Relaxed surfaces of CdNa2 (P63/mmc)

Miller indices refer to the conventional cell with roughly a = 3.2 Å, c = 17.3 Å. A slab's termination, or an adsorbate's site, needn't be the most stable one. Unless it was free, the lattice is the bulk crystal's, which may come from another functional.

A (0001) slab (2 Cd and 4 Na atoms), relaxed in r2SCAN+rVV10:
6
Lattice="3.4058 0 0 -1.7029 2.9495 0 0 0 28.6382" pbc="T T F"
Na 1.703 0.983 7.488
Cd 0 1.966 10.105
Na 1.703 0.983 12.749
Na 0 1.966 15.889
Cd 1.703 0.983 18.533
Na 0 1.966 21.15
